Relaxed crystal structures

FeP4 (C2221), relaxed in PBE:
{"group": "C222_1", "cell": {"a": 5.011, "b": 10.24, "c": 5.538}, "sites": [["Fe", "4b", 0, 0.1742, 0.25], ["P", "8c", 0.1801, 0.1833, 0.6322], ["P", "8c", 0.2123, 0.4815, 0.6984]]}

Ti2FeCoSb2 (P-4m2), relaxed in PBE:
{"group": "P-4m2", "cell": {"a": 4.192, "c": 5.916}, "sites": [["Fe", "1a", 0, 0, 0], ["Co", "1c", 0.5, 0.5, 0.5], ["Ti", "2g", 0, 0.5, 0.2532], ["Sb", "2g", 0, 0.5, 0.753]]}

Zn3FeTe4 (P-43m), relaxed in PBE:
{"group": "P-43m", "cell": {"a": 6.153}, "sites": [["Fe", "1a", 0, 0, 0], ["Zn", "3c", 0, 0.5, 0.5], ["Te", "4e", 0.246, 0.246, 0.246]]}

TiMnFe2Sb2 (Pmm2), relaxed in PBE:
{"group": "Pmm2", "cell": {"a": 3.364, "b": 4.421, "c": 7.052}, "sites": [["Ti", "1a", 0, 0, 0], ["Mn", "1d", 0.5, 0.5, 0.4933], ["Fe", "1b", 0, 0.5, 0.209], ["Fe", "1c", 0.5, 0, 0.7038], ["Sb", "1b", 0, 0.5, 0.7781], ["Sb", "1c", 0.5, 0, 0.3101]]}

TiMnFe2Sb2 (P-4m2), relaxed in PBE:
{"group": "P-4m2", "cell": {"a": 4.142, "c": 5.877}, "sites": [["Ti", "1a", 0, 0, 0], ["Mn", "1c", 0.5, 0.5, 0.5], ["Fe", "2g", 0, 0.5, 0.2595], ["Sb", "1b", 0.5, 0.5, 0], ["Sb", "1d", 0, 0, 0.5]]}

Zr2FeCoSb2 (P-4m2), relaxed in PBE:
{"group": "P-4m2", "cell": {"a": 4.337, "c": 6.123}, "sites": [["Fe", "1a", 0, 0, 0], ["Co", "1c", 0.5, 0.5, 0.5], ["Zr", "2g", 0, 0.5, 0.2573], ["Sb", "2g", 0, 0.5, 0.7566]]}

Hf2FeCoSb2 (P-4m2), relaxed in PBE:
{"group": "P-4m2", "cell": {"a": 4.316, "c": 6.095}, "sites": [["Fe", "1a", 0, 0, 0], ["Co", "1c", 0.5, 0.5, 0.5], ["Hf", "2g", 0, 0.5, 0.2563], ["Sb", "2g", 0, 0.5, 0.756]]}

Hf2FeCoAs2 (P-4m2), relaxed in PBE:
{"group": "P-4m2", "cell": {"a": 4.133, "c": 5.829}, "sites": [["Fe", "1a", 0, 0, 0], ["Co", "1c", 0.5, 0.5, 0.5], ["Hf", "2g", 0, 0.5, 0.2557], ["As", "2g", 0, 0.5, 0.7575]]}

Hf3Fe2IrSb3 (Imm2), relaxed in PBE:
{"group": "Imm2", "cell": {"a": 4.382, "b": 13.143, "c": 6.217}, "sites": [["Ir", "2a", 0, 0, 0], ["Fe", "4d", 0, 0.3334, -0.0002], ["Hf", "4d", 0, 0.1692, 0.2522], ["Hf", "2b", 0, 0.5, 0.2461], ["Sb", "4d", 0, 0.1722, 0.7413], ["Sb", "2b", 0, 0.5, 0.7691]]}
